Relaxed structures from a DFT study of P on Ga's site in GaAs (F-43m)

They can include metastable forms and reference structures, such as a clean host or a free molecule. Learned potentials proposed many of the starting structures, and made any amorphous part.

A periodic cell (As128Ga127P, charge +2), relaxed in r2SCAN:
256
Lattice="-11.3357 11.3357 11.3357 11.3357 -11.3357 11.3357 11.3357 11.3357 -11.3357" pbc="T T T"
Ga 11.271 8.49 -8.49
Ga 8.489 11.272 -8.49
As 7.076 7.077 -7.077
As 12.752 7.106 -7.106
As 9.912 9.913 -7.056
As 7.105 12.753 -7.106
Ga 5.657 5.658 -5.658
Ga 11.325 5.677 -5.677
Ga 5.676 11.326 -5.677
Ga 8.483 8.484 -5.646
As 12.749 4.261 -4.261
As 4.26 12.751 -4.261
As 7.078 4.245 -4.245
As 4.244 7.079 -4.245
As 9.915 7.081 -4.244
As 7.08 9.916 -4.244
Ga 16.981 2.852 -2.851
Ga 2.851 16.982 -2.851
Ga 5.669 2.826 -2.826
Ga 11.333 2.84 -2.84
Ga 2.825 5.67 -2.826
Ga 8.495 5.661 -2.827
Ga 14.162 5.675 -2.839
Ga 5.66 8.497 -2.827
Ga 11.33 8.5 -2.826
Ga 2.839 11.334 -2.84
Ga 8.499 11.332 -2.826
Ga 5.674 14.163 -2.839
As 1.376 1.377 -1.377
As 7.093 1.417 -1.417
As 12.747 1.42 -1.42
As 18.39 1.422 -1.422
As 4.229 4.23 -1.418
As 9.919 4.251 -1.416
As 15.578 4.255 -1.419
As 1.416 7.094 -1.417
As 7.073 7.074 -1.415
As 12.751 7.085 -1.415
As 4.25 9.92 -1.416
As 9.914 9.915 -1.413
As 1.419 12.748 -1.42
As 7.084 12.752 -1.415
As 4.254 15.579 -1.419
As 1.421 18.391 -1.422
P -0.001 0 0
Ga 5.693 0 0
Ga 11.335 0 0
Ga 16.976 0 0
Ga 8.509 2.836 0.004
Ga 14.161 2.836 -0.004
Ga -0.001 5.694 0
Ga 5.658 5.659 0.01
Ga 11.335 5.668 0
Ga 2.834 8.51 0.004
Ga 8.495 8.496 0.002
Ga -0.001 11.336 0
Ga 5.667 11.336 0
Ga 2.834 14.162 -0.004
Ga -0.001 16.978 0
Ga 2.844 2.845 0.064
As 1.376 -1.377 1.378
As 7.093 -1.417 1.418
As 12.747 -1.42 1.421
As 18.39 -1.422 1.422
As -1.379 1.377 1.377
As 4.279 1.422 1.422
As 9.922 1.42 1.421
As 15.576 1.417 1.418
As 1.421 4.28 1.422
As 7.091 4.255 1.419
As 12.75 4.251 1.417
As -1.419 7.094 1.418
As 4.254 7.092 1.419
As 9.918 7.085 1.416
As 1.419 9.923 1.421
As 7.084 9.919 1.416
As -1.421 12.748 1.421
As 4.25 12.751 1.417
As 1.416 15.577 1.418
As -1.423 18.392 1.422
Ga 5.669 -2.826 2.826
Ga 11.333 -2.84 2.84
Ga 8.509 0.004 2.836
Ga 14.161 -0.004 2.836
Ga 2.844 0.064 2.846
Ga 0.063 2.845 2.846
Ga 11.337 2.84 2.84
Ga 17 2.826 2.827
Ga -2.827 5.67 2.826
Ga 8.507 5.675 2.839
Ga 14.174 5.661 2.828
Ga 0.003 8.51 2.836
Ga 5.673 8.508 2.839
Ga 11.339 8.5 2.826
Ga -2.841 11.334 2.84
Ga 2.839 11.338 2.84
Ga 8.499 11.34 2.826
Ga -0.005 14.162 2.836
Ga 5.66 14.175 2.828
Ga 2.825 17.001 2.826
Ga 16.981 -2.852 2.852
Ga 5.689 2.852 2.852
Ga 2.851 5.69 2.852
Ga -2.853 16.982 2.852
As 7.078 -4.246 4.246
As 4.229 -1.418 4.23
As -1.419 4.23 4.23
As 15.591 4.245 4.246
As -4.247 7.079 4.246
As 12.754 7.081 4.244
As 9.917 9.918 4.242
As 7.08 12.755 4.244
As 4.244 15.592 4.246
As 12.749 -4.261 4.261
As 9.919 -1.416 4.251
As 15.578 -1.419 4.255
As 1.421 1.422 4.28
As 7.091 1.419 4.255
As 12.75 1.416 4.251
As 4.258 4.259 4.259
As 9.92 4.261 4.261
As 1.418 7.092 4.255
As 7.089 7.09 4.257
As -1.418 9.92 4.251
As 4.26 9.921 4.261
As -4.262 12.75 4.261
As 1.415 12.751 4.251
As -1.42 15.579 4.255
Ga 5.657 -5.659 5.659
Ga 11.325 -5.677 5.677
Ga 2.825 -2.826 5.67
Ga 8.496 -2.828 5.661
Ga 14.162 -2.839 5.675
Ga -0.001 0 5.694
Ga 5.658 0.01 5.659
Ga 11.335 0 5.668
Ga -2.827 2.826 5.67
Ga 8.507 2.839 5.675
Ga 14.174 2.827 5.661
Ga 2.851 2.852 5.69
Ga -5.66 5.658 5.659
Ga 0.009 5.659 5.659
Ga 5.676 5.677 5.677
Ga 11.344 5.677 5.677
Ga -2.829 8.497 5.661
Ga 2.838 8.508 5.675
Ga 8.508 8.509 5.666
Ga -5.678 11.326 5.677
Ga -0.001 11.336 5.668
Ga 5.676 11.345 5.677
Ga -2.84 14.163 5.675
Ga 2.826 14.175 5.661
As 7.076 -7.077 7.077
As 12.752 -7.106 7.106
As 4.244 -4.245 7.079
As 9.915 -4.244 7.081
As 1.416 -1.418 7.095
As 7.073 -1.415 7.075
As 12.751 -1.416 7.085
As -1.418 1.417 7.095
As 4.254 1.419 7.092
As 9.918 1.416 7.085
As -4.247 4.245 7.079
As 12.754 4.244 7.081
As 1.418 4.255 7.092
As 7.089 4.257 7.09
As -7.078 7.077 7.077
As -1.416 7.074 7.075
As 4.256 7.09 7.09
As 9.917 7.106 7.106
As -4.245 9.917 7.081
As 1.415 9.919 7.085
As 7.105 9.918 7.106
As -7.107 12.754 7.106
As -1.417 12.752 7.085
As 4.243 12.755 7.081
Ga 11.271 -8.49 8.491
Ga 8.483 -5.646 8.484
Ga 5.66 -2.828 8.497
Ga 11.33 -2.826 8.5
Ga 2.834 0.004 8.51
Ga 8.495 0.002 8.496
Ga 0.003 2.835 8.51
Ga 5.674 2.839 8.508
Ga 11.339 2.826 8.5
Ga -2.829 5.661 8.497
Ga 2.838 5.675 8.508
Ga 8.508 5.666 8.51
Ga -5.647 8.484 8.484
Ga 0.001 8.496 8.496
Ga 5.665 8.509 8.51
Ga 11.398 8.49 8.49
Ga -8.491 11.272 8.491
Ga -2.827 11.332 8.5
Ga 2.825 11.34 8.5
Ga 8.489 11.4 8.49
As 9.912 -7.056 9.914
As 7.08 -4.244 9.917
As 4.25 -1.416 9.92
As 9.914 -1.413 9.915
As 1.419 1.42 9.923
As 7.084 1.416 9.919
As 9.917 4.241 9.918
As -1.417 4.251 9.92
As 4.26 4.261 9.921
As -4.245 7.081 9.917
As 1.414 7.085 9.919
As 7.105 7.106 9.918
As -7.057 9.913 9.914
As -1.414 9.915 9.915
As 4.24 9.918 9.918
As 9.957 9.958 9.958
Ga 8.489 -8.49 11.272
Ga 5.676 -5.677 11.326
Ga 2.839 -2.84 11.334
Ga 8.499 -2.826 11.332
Ga -0.001 0 11.336
Ga 5.667 0 11.336
Ga -2.841 2.84 11.334
Ga 2.839 2.84 11.338
Ga 8.499 2.826 11.34
Ga -5.678 5.677 11.326
Ga -0.001 5.668 11.336
Ga 5.676 5.677 11.346
Ga -8.491 8.49 11.272
Ga -2.827 8.5 11.332
Ga 2.825 8.5 11.34
Ga 8.489 8.49 11.4
As 1.419 -1.42 12.749
As -1.421 1.42 12.749
As 7.105 -7.106 12.754
As 4.26 -4.261 12.751
As 7.084 -1.416 12.752
As 4.25 1.416 12.752
As 7.08 4.244 12.755
As -4.262 4.261 12.751
As 1.415 4.251 12.751
As -7.107 7.106 12.754
As -1.417 7.085 12.752
As 4.243 7.081 12.755
Ga 5.673 -2.839 14.163
Ga 2.834 -0.004 14.162
Ga -0.005 2.836 14.162
Ga 5.66 2.827 14.175
Ga -2.84 5.675 14.163
Ga 2.826 5.661 14.175
As 4.254 -1.419 15.58
As 1.416 1.417 15.577
As 4.244 4.245 15.593
As -1.42 4.255 15.58
Ga 2.851 -2.852 16.982
Ga -0.001 0 16.978
Ga 2.825 2.826 17.002
Ga -2.853 2.852 16.982
As 1.421 -1.422 18.392
As -1.423 1.422 18.392

A periodic cell (As128Ga127P, charge +1, net moment 1 μB), relaxed in r2SCAN:
256
Lattice="-11.3357 11.3357 11.3357 11.3357 -11.3357 11.3357 11.3357 11.3357 -11.3357" pbc="T T T"
As 9.919 9.919 -7.09
Ga 5.671 5.671 -5.669
Ga 8.501 8.502 -5.682
Ga 14.168 8.497 -5.666
Ga 11.332 11.332 -5.669
Ga 8.497 14.168 -5.666
As 9.921 7.082 -4.266
As 7.082 9.921 -4.266
As 7.083 4.257 -4.244
As 4.257 7.084 -4.244
As 12.746 9.92 -4.244
As 9.919 12.746 -4.244
Ga 5.671 2.832 -2.83
Ga 2.831 5.671 -2.83
Ga 8.535 5.656 -2.846
Ga 14.181 5.658 -2.843
Ga 5.655 8.536 -2.846
Ga 11.347 8.468 -2.846
Ga 8.467 11.348 -2.846
Ga 5.658 14.181 -2.843
As 1.419 1.42 -1.416
As 18.42 1.417 -1.416
As 9.921 4.235 -1.419
As 15.59 4.249 -1.417
As 4.257 4.257 -1.418
As 7.079 7.08 -1.422
As 12.768 7.082 -1.419
As 4.235 9.921 -1.419
As 9.924 9.924 -1.422
As 7.082 12.768 -1.419
As 4.248 15.59 -1.417
As 1.416 18.421 -1.416
Ga 0.001 0.002 0.001
Ga 5.666 -0.004 0.002
Ga 17.001 0.002 -0.001
Ga 2.835 2.835 0.005
Ga 8.501 2.819 0
Ga 14.168 2.835 -0.004
Ga -0.005 5.667 0.003
Ga 5.655 5.656 0.034
Ga 11.348 5.655 -0.034
Ga 2.819 8.502 0
P 8.501 8.502 0.001
Ga 5.655 11.348 -0.034
Ga 2.835 14.168 -0.004
Ga 0.001 17.002 -0.001
As 1.416 -1.417 1.417
As 7.083 -1.419 1.418
As 12.752 -1.418 1.417
As 18.419 -1.416 1.416
As -1.418 1.417 1.417
As 4.248 1.413 1.418
As 9.919 1.412 1.418
As 15.583 1.42 1.416
As 1.413 4.249 1.418
As 7.082 4.235 1.42
As 12.746 4.257 1.418
As -1.419 7.084 1.418
As 4.235 7.082 1.42
As 9.924 7.079 1.423
As 1.411 9.919 1.418
As 7.078 9.925 1.423
As 4.257 12.746 1.419
As -1.418 12.753 1.417
As 1.419 15.584 1.416
As -1.417 18.42 1.416
Ga 5.666 -2.835 2.836
Ga 11.337 -2.833 2.836
Ga 17.002 -2.832 2.83
Ga 2.83 -0.003 2.836
Ga 8.499 -0.004 2.835
Ga 14.166 0.002 2.831
Ga 19.835 0.001 2.83
Ga -0.004 2.831 2.836
Ga 5.658 2.822 2.844
Ga 11.332 2.832 2.831
Ga 17.001 2.837 2.831
Ga -2.835 5.666 2.836
Ga 2.822 5.658 2.844
Ga 8.467 5.655 2.847
Ga 14.171 5.671 2.831
Ga -0.005 8.5 2.835
Ga 5.655 8.468 2.847
Ga 11.348 8.536 2.847
Ga -2.834 11.337 2.836
Ga 2.831 11.332 2.831
Ga 8.535 11.348 2.847
Ga 0.002 14.167 2.831
Ga 5.671 14.171 2.831
Ga -2.832 17.002 2.83
Ga 2.836 17.001 2.831
Ga 0 19.835 2.83
As 15.584 -1.416 4.248
As 12.75 1.419 4.249
As 18.419 1.419 4.248
As 9.919 4.257 4.245
As 15.584 4.253 4.249
As 12.746 7.084 4.245
As 4.257 9.92 4.245
As 7.083 12.746 4.245
As 1.419 12.75 4.249
As -1.417 15.584 4.248
As 4.253 15.584 4.249
As 1.419 18.42 4.248
As 7.085 -4.25 4.251
As 12.755 -4.25 4.254
As 4.247 -1.418 4.254
As 9.918 -1.418 4.251
As 1.414 1.414 4.253
As 7.083 1.413 4.254
As -1.419 4.248 4.254
As 4.246 4.247 4.255
As -4.251 7.085 4.251
As 1.413 7.084 4.254
As 7.082 7.082 4.267
As -1.418 9.918 4.251
As 9.921 9.921 4.267
As -4.25 12.756 4.254
Ga 11.337 -5.664 5.671
Ga 8.501 -2.834 5.668
Ga 14.171 -2.829 5.67
Ga 5.665 -0.003 5.671
Ga 11.332 0.002 5.665
Ga 16.994 0.009 5.656
Ga 2.829 2.829 5.673
Ga 8.497 2.835 5.667
Ga 14.164 2.839 5.663
Ga -0.004 5.666 5.671
Ga 5.658 5.658 5.68
Ga 11.332 5.671 5.67
Ga -2.834 8.502 5.668
Ga 2.835 8.497 5.667
Ga 8.501 8.502 5.683
Ga -5.665 11.338 5.671
Ga 0.002 11.332 5.665
Ga 5.671 11.332 5.67
Ga -2.83 14.171 5.67
Ga 2.838 14.165 5.663
Ga 0.009 16.994 5.656
As 12.754 -7.082 7.088
As 4.254 -4.252 7.083
As 9.917 -4.25 7.085
As 7.085 -1.417 7.085
As 12.749 -1.416 7.083
As 4.248 1.414 7.088
As 9.917 1.42 7.082
As 15.582 1.421 7.081
As 1.414 4.249 7.088
As 7.083 4.249 7.089
As -4.252 4.254 7.083
As 12.75 4.253 7.083
As -1.418 7.086 7.085
As 4.248 7.084 7.089
As 9.919 7.084 7.09
As 15.583 7.086 7.082
As -4.251 9.918 7.085
As 1.419 9.918 7.082
As 7.084 9.919 7.09
As -1.417 12.749 7.083
As -7.083 12.755 7.088
As 4.253 12.75 7.083
As 1.42 15.583 7.081
As 7.085 15.584 7.082
Ga 11.337 -8.499 8.506
Ga 8.502 -5.669 8.501
Ga 5.671 -2.836 8.501
Ga 11.331 -2.832 8.501
Ga 2.835 -0.003 8.506
Ga 8.5 0.002 8.501
Ga 14.157 0.009 8.493
Ga -0.004 2.836 8.506
Ga 5.665 2.831 8.506
Ga 11.332 2.837 8.5
Ga -2.837 5.672 8.501
Ga 2.83 5.666 8.506
Ga 8.499 5.667 8.506
Ga 14.166 5.671 8.5
Ga -5.67 8.503 8.501
Ga 0.001 8.501 8.501
Ga 5.666 8.5 8.506
Ga 11.336 8.504 8.506
Ga -8.499 11.338 8.506
Ga -2.832 11.332 8.501
Ga 2.836 11.332 8.5
Ga 8.503 11.337 8.506
Ga 0.009 14.158 8.493
Ga 5.671 14.167 8.5
As 9.917 -7.085 9.919
As 7.086 -4.252 9.918
As 12.747 -4.251 9.919
As 4.255 -1.416 9.919
As 9.916 -1.416 9.918
As 1.41 1.411 9.918
As 7.085 1.417 9.919
As 12.749 1.419 9.918
As 4.247 4.248 9.92
As -1.417 4.256 9.919
As 9.918 4.251 9.92
As -4.252 7.087 9.918
As 1.416 7.086 9.919
As 7.083 7.084 9.921
As -7.085 9.918 9.919
As -1.417 9.917 9.918
As 4.25 9.918 9.92
As 9.919 9.92 9.921
As -4.252 12.748 9.919
As 1.419 12.749 9.918
Ga 8.501 -8.502 11.336
Ga 5.671 -5.669 11.334
Ga 2.848 -2.834 11.336
Ga 8.501 -2.834 11.336
Ga 5.671 0.001 11.338
Ga 11.331 0.001 11.334
Ga -2.834 2.849 11.336
Ga 2.832 2.832 11.341
Ga 8.501 2.834 11.336
Ga -5.669 5.672 11.334
Ga 0.001 5.672 11.338
Ga 5.666 5.666 11.337
Ga -8.502 8.502 11.336
Ga -2.834 8.502 11.336
Ga 2.833 8.502 11.336
Ga 8.501 8.502 11.336
Ga 0 11.332 11.334
Ga 0.012 0.012 11.37
As 7.085 -7.085 12.753
As 4.255 -4.251 12.754
As 1.432 -1.414 12.755
As 7.086 -1.416 12.754
As -1.415 1.432 12.755
As 4.254 1.419 12.754
As -4.252 4.256 12.754
As 1.419 4.254 12.754
As 7.085 4.251 12.752
As -7.085 7.086 12.753
As -1.417 7.087 12.754
As 4.25 7.085 12.752
Ga 5.671 -2.832 14.171
Ga 2.845 0.009 14.179
Ga 0.009 2.846 14.179
Ga 5.671 2.837 14.172
Ga -2.832 5.672 14.171
Ga 2.836 5.671 14.172
As 4.254 -1.416 15.589
As 1.42 1.421 15.591
As -1.417 4.254 15.589
As 4.253 4.253 15.589
As 7.084 7.084 15.582
Ga 5.665 -5.664 17.001
Ga 2.832 -2.829 17.002
Ga 0.009 0.009 17.016
Ga -2.83 2.832 17.002
Ga 2.838 2.839 17.009
Ga -5.665 5.666 17.001
As 1.419 -1.416 18.424
As -1.417 1.419 18.424

A periodic cell (As128Ga127P), relaxed in r2SCAN:
256
Lattice="-11.3357 11.3357 11.3357 11.3357 -11.3357 11.3357 11.3357 11.3357 -11.3357" pbc="T T T"
As 12.747 7.112 -7.114
As 9.917 9.917 -7.065
Ga 8.491 8.492 -5.661
As 12.752 4.26 -4.261
As 9.919 7.083 -4.251
As 15.583 7.081 -4.251
As 7.082 9.919 -4.251
As 4.259 12.752 -4.261
As 7.08 15.584 -4.251
As 12.752 9.916 -4.248
As 9.915 12.753 -4.248
Ga 5.669 2.833 -2.834
Ga 11.337 2.838 -2.84
Ga 2.833 5.669 -2.834
Ga 8.501 5.664 -2.834
Ga 14.172 5.663 -2.832
Ga 5.664 8.502 -2.834
Ga 11.335 8.5 -2.831
Ga 8.499 11.335 -2.831
Ga 5.662 14.173 -2.832
As 1.43 1.431 -1.395
As 12.752 1.418 -1.421
As 15.592 4.243 -1.418
As 4.283 4.284 -1.426
As 9.921 4.251 -1.418
As 7.096 7.096 -1.42
As 12.754 7.082 -1.416
As 4.25 9.921 -1.418
As 9.921 9.922 -1.416
As 7.081 12.755 -1.416
As 4.242 15.593 -1.418
Ga 19.831 2.814 -0.07
Ga 2.814 19.831 -0.07
Ga 5.678 0.009 0.01
Ga 11.337 0.002 0.002
Ga 17.009 -0.001 0
Ga 8.504 2.834 -0.001
Ga 14.169 2.832 -0.001
Ga 2.879 2.879 0.001
Ga 0.009 5.678 0.01
Ga 5.687 5.688 0.004
Ga 11.336 5.668 0.002
Ga 17.016 5.652 0
Ga 2.834 8.505 -0.001
Ga 8.508 8.508 0.003
Ga 14.173 8.496 0.002
Ga 0.001 11.338 0.002
Ga 5.667 11.336 0.002
Ga 2.832 14.17 -0.001
Ga 8.495 14.174 0.002
Ga -0.001 17.01 0
Ga 5.652 17.016 0
P 0.763 0.764 0.764
As 1.43 -1.395 1.431
As 12.752 -1.421 1.419
As -1.395 1.431 1.431
As 4.265 1.424 1.424
As 9.919 1.416 1.417
As 15.585 1.412 1.413
As 12.753 4.249 1.416
As 18.447 4.222 1.412
As 1.424 4.265 1.424
As 7.091 4.254 1.416
As 4.253 7.092 1.416
As 9.92 7.086 1.418
As 1.416 9.919 1.417
As 7.086 9.921 1.418
As 12.754 9.915 1.418
As 4.248 12.754 1.416
As 9.914 12.754 1.418
As 1.412 15.585 1.413
As 4.221 18.447 1.412
Ga 5.669 -2.834 2.834
Ga 11.337 -2.84 2.838
Ga 19.831 -0.07 2.815
Ga 8.504 -0.001 2.835
Ga 14.169 -0.002 2.833
Ga 5.68 2.839 2.839
Ga 11.335 2.833 2.834
Ga 17.005 2.825 2.825
Ga -2.835 5.669 2.834
Ga 2.838 5.681 2.839
Ga 8.505 5.668 2.834
Ga 14.171 5.664 2.833
Ga -0.002 8.505 2.835
Ga 5.667 8.505 2.834
Ga 11.334 8.503 2.838
Ga 2.833 11.335 2.834
Ga 8.502 11.335 2.838
Ga -0.002 14.17 2.833
Ga 5.664 14.171 2.833
Ga 2.824 17.006 2.825
Ga -0.071 19.831 2.815
Ga 2.879 0.001 2.88
Ga 0 2.88 2.88
As 15.592 -1.418 4.243
As 12.753 1.416 4.249
As 18.447 1.412 4.222
As 9.92 4.249 4.249
As 15.592 4.246 4.246
As 7.079 7.08 4.243
As 12.752 7.08 4.249
As 4.249 9.921 4.249
As 1.415 12.754 4.249
As 7.079 12.752 4.249
As -1.419 15.593 4.243
As 4.245 15.593 4.246
As 12.752 -4.261 4.26
As 4.283 -1.426 4.284
As 9.921 -1.418 4.251
As 1.424 1.424 4.265
As 7.091 1.415 4.254
As -1.426 4.284 4.284
As 4.249 4.25 4.25
As 1.415 7.092 4.254
As -1.419 9.921 4.251
As 9.915 9.916 4.256
As -4.261 12.752 4.26
Ga 2.833 -2.834 5.67
Ga 8.501 -2.834 5.665
Ga 14.172 -2.832 5.663
Ga 0.009 0.009 5.678
Ga 5.687 0.004 5.688
Ga 11.336 0.001 5.668
Ga 17.016 0 5.653
Ga -2.835 2.833 5.67
Ga 2.838 2.839 5.681
Ga 8.505 2.834 5.668
Ga 14.171 2.833 5.665
Ga 0.004 5.688 5.688
Ga 5.665 5.666 5.666
Ga 11.33 5.669 5.669
Ga 17.001 5.666 5.667
Ga -2.835 8.502 5.665
Ga 2.833 8.505 5.668
Ga 8.49 8.491 5.666
Ga 14.156 8.5 5.673
Ga 0.001 11.336 5.668
Ga 5.668 11.331 5.669
Ga -2.833 14.173 5.663
Ga 2.832 14.171 5.665
Ga 8.499 14.157 5.673
Ga -0.001 17.016 5.653
Ga 5.666 17.002 5.667
As 12.747 -7.114 7.112
As 9.919 -4.251 7.083
As 15.583 -4.251 7.081
As 7.096 -1.421 7.096
As 12.754 -1.417 7.082
As 4.253 1.415 7.092
As 9.92 1.417 7.086
As 7.079 4.243 7.08
As 12.752 4.249 7.08
As 1.415 4.254 7.092
As -1.421 7.096 7.097
As 4.242 7.08 7.08
As 9.908 7.077 7.077
As 15.582 7.082 7.082
As -4.251 9.919 7.083
As 1.417 9.921 7.086
As 7.076 9.909 7.077
As 12.711 9.882 7.093
As 9.882 12.711 7.093
As -1.417 12.755 7.082
As 4.248 12.752 7.08
As -4.252 15.584 7.081
As 7.082 15.582 7.082
Ga 8.491 -5.661 8.492
Ga 5.664 -2.834 8.502
Ga 11.335 -2.831 8.5
Ga 2.834 -0.002 8.505
Ga 8.508 0.002 8.508
Ga 14.173 0.002 8.496
Ga -0.002 2.834 8.505
Ga 5.667 2.834 8.505
Ga 11.334 2.838 8.503
Ga -2.835 5.664 8.502
Ga 2.833 5.668 8.505
Ga 8.49 5.666 8.491
Ga 14.156 5.673 8.5
Ga -5.662 8.492 8.492
Ga 0.002 8.508 8.508
Ga 5.666 8.491 8.491
Ga 11.214 8.548 8.548
Ga 8.547 11.214 8.548
Ga -2.832 11.335 8.5
Ga 2.837 11.335 8.503
Ga 5.672 14.157 8.5
As 9.917 -7.065 9.917
As 7.082 -4.251 9.919
As 12.752 -4.248 9.916
As 4.25 -1.418 9.921
As 9.921 -1.416 9.922
As 1.416 1.416 9.919
As 7.086 1.417 9.921
As 12.754 1.417 9.915
As 4.249 4.249 9.921
As -1.419 4.251 9.921
As 9.915 4.255 9.916
As -4.251 7.083 9.92
As 1.417 7.086 9.921
As 7.076 7.077 9.909
As 12.711 7.092 9.883
As -7.066 9.917 9.917
As -1.417 9.922 9.922
As 4.255 9.916 9.916
As 7.092 12.711 9.883
As -4.248 12.753 9.916
As 10.045 10.045 10.045
Ga 8.547 8.548 11.214
Ga 8.499 -2.831 11.336
Ga 0.001 0.002 11.338
Ga 5.667 0.001 11.337
Ga 2.833 2.833 11.336
Ga 8.502 2.838 11.335
Ga 0.001 5.668 11.337
Ga 5.668 5.669 11.331
Ga -2.832 8.5 11.336
Ga 2.837 8.503 11.335
As 9.882 7.092 12.712
As 7.092 9.882 12.712
As 4.259 -4.261 12.753
As 9.915 -4.248 12.753
As 7.081 -1.417 12.755
As 4.248 1.416 12.754
As 9.914 1.417 12.754
As 1.415 4.249 12.754
As 7.079 4.249 12.753
As -4.261 4.26 12.753
As -1.417 7.082 12.755
As 4.248 7.08 12.753
As -4.248 9.916 12.753
Ga 5.662 -2.832 14.173
Ga 2.832 -0.002 14.17
Ga 8.495 0.002 14.174
Ga -0.002 2.832 14.17
Ga 5.664 2.833 14.171
Ga -2.833 5.663 14.173
Ga 2.832 5.664 14.171
Ga 8.499 5.673 14.157
Ga 5.672 8.5 14.157
As 7.08 -4.251 15.584
As 4.242 -1.418 15.593
As 1.412 1.412 15.586
As -1.419 4.243 15.593
As 4.245 4.246 15.593
As -4.252 7.081 15.584
As 7.082 7.082 15.583
Ga -0.001 -0.001 17.01
Ga 5.652 0 17.016
Ga 2.824 2.825 17.006
Ga -0.001 5.652 17.016
Ga 5.666 5.666 17.002
As 4.221 1.412 18.448
Ga 2.814 -0.07 19.831
Ga -0.071 2.814 19.831
